Relaxed surfaces of Ti2HfGe (P42/n)

Miller indices refer to the conventional cell with roughly a = 10.5 Å, c = 5.2 Å. A slab's termination, or an adsorbate's site, needn't be the most stable one. Unless it was free, the lattice is the bulk crystal's, which may come from another functional.

A (110) slab (8 Ge, 8 Hf and 16 Ti atoms), relaxed in RPBE:
32
Lattice="5.3642 0 0 0 14.9347 0 0 0 20.9466" pbc="T T F"
Ge 0.214 5.591 7.787
Ge 5.15 13.058 7.787
Ti 4.091 3.48 7.965
Hf 2.868 6.139 7.969
Ti 1.273 10.947 7.964
Hf 2.496 13.606 7.969
Hf 0.049 0.866 8.121
Hf 5.315 8.334 8.121
Ge 2.742 1.313 8.48
Ge 2.622 8.78 8.48
Ti 1.388 3.572 9.156
Ti 3.976 11.04 9.156
Ti 1.283 6.835 10.253
Ti 4.081 14.302 10.253
Ti 4.226 5.108 10.369
Ti 1.138 12.575 10.369
Ti 4.226 2.359 10.578
Ti 1.138 9.827 10.577
Ti 1.283 0.632 10.693
Ti 4.081 8.1 10.693
Ti 1.388 3.895 11.791
Ti 3.976 11.362 11.791
Ge 2.742 6.154 12.466
Ge 2.622 13.621 12.466
Hf 0.049 6.601 12.825
Hf 5.315 14.068 12.825
Hf 2.868 1.328 12.977
Ti 4.091 3.988 12.982
Hf 2.496 8.796 12.978
Ti 1.273 11.455 12.983
Ge 0.214 1.876 13.159
Ge 5.15 9.344 13.159

A (110) slab with H added as an adsorbate (8 Ge, 1 H, 8 Hf and 16 Ti atoms, net moment 0.9 μB), relaxed in RPBE with the first 16 atoms held:
33
Lattice="5.3642 0 0 0 14.9347 0 0 0 20.9466" pbc="T T F"
Ge 0.214 5.591 6.537
Ge 5.15 13.058 6.537
Ti 4.091 3.48 6.715
Hf 2.868 6.139 6.719
Ti 1.273 10.947 6.714
Hf 2.496 13.606 6.719
Hf 0.049 0.866 6.871
Hf 5.315 8.334 6.871
Ge 2.742 1.313 7.23
Ge 2.622 8.78 7.23
Ti 1.388 3.572 7.906
Ti 3.976 11.04 7.906
Ti 1.283 6.835 9.003
Ti 4.081 14.302 9.003
Ti 4.226 5.108 9.119
Ti 1.138 12.575 9.119
Ti 4.238 2.358 9.33
Ti 1.126 9.821 9.326
Ti 1.286 0.639 9.441
Ti 4.079 8.09 9.437
Ti 1.373 3.902 10.539
Ti 4.015 11.401 10.658
Ge 2.742 6.156 11.21
Ge 2.581 13.666 11.184
Hf 0.049 6.586 11.57
Hf 5.28 14.094 11.597
Hf 2.846 1.358 11.734
Ti 4.078 3.999 11.748
Hf 2.529 8.794 11.736
Ti 1.289 11.449 11.723
Ge 0.191 1.892 11.907
Ge 5.193 9.301 11.897
H 4.947 12.198 12.239

A (110) slab with H added as an adsorbate (8 Ge, 1 H, 8 Hf and 16 Ti atoms, net moment 0.2 μB), relaxed in RPBE with the first 16 atoms held:
33
Lattice="5.3642 0 0 0 14.9347 0 0 0 20.9466" pbc="T T F"
Ge 0.214 5.591 6.537
Ge 5.15 13.058 6.537
Ti 4.091 3.48 6.715
Hf 2.868 6.139 6.719
Ti 1.273 10.947 6.714
Hf 2.496 13.606 6.719
Hf 0.049 0.866 6.871
Hf 5.315 8.334 6.871
Ge 2.742 1.313 7.23
Ge 2.622 8.78 7.23
Ti 1.388 3.572 7.906
Ti 3.976 11.04 7.906
Ti 1.283 6.835 9.003
Ti 4.081 14.302 9.003
Ti 4.226 5.108 9.119
Ti 1.138 12.575 9.119
Ti 4.208 2.356 9.329
Ti 1.126 9.82 9.331
Ti 1.3 0.639 9.447
Ti 4.074 8.089 9.446
Ti 1.486 3.859 10.52
Ti 3.963 11.354 10.535
Ge 2.746 6.164 11.157
Ge 2.618 13.631 11.207
Hf 5.313 14.07 11.573
Hf 0.07 6.579 11.709
Hf 2.503 8.791 11.733
Ti 1.272 11.462 11.735
Hf 2.872 1.34 11.763
Ti 4.161 4.047 11.809
Ge 0.216 1.878 11.863
Ge 5.164 9.332 11.874
H 4.956 5.231 13.073
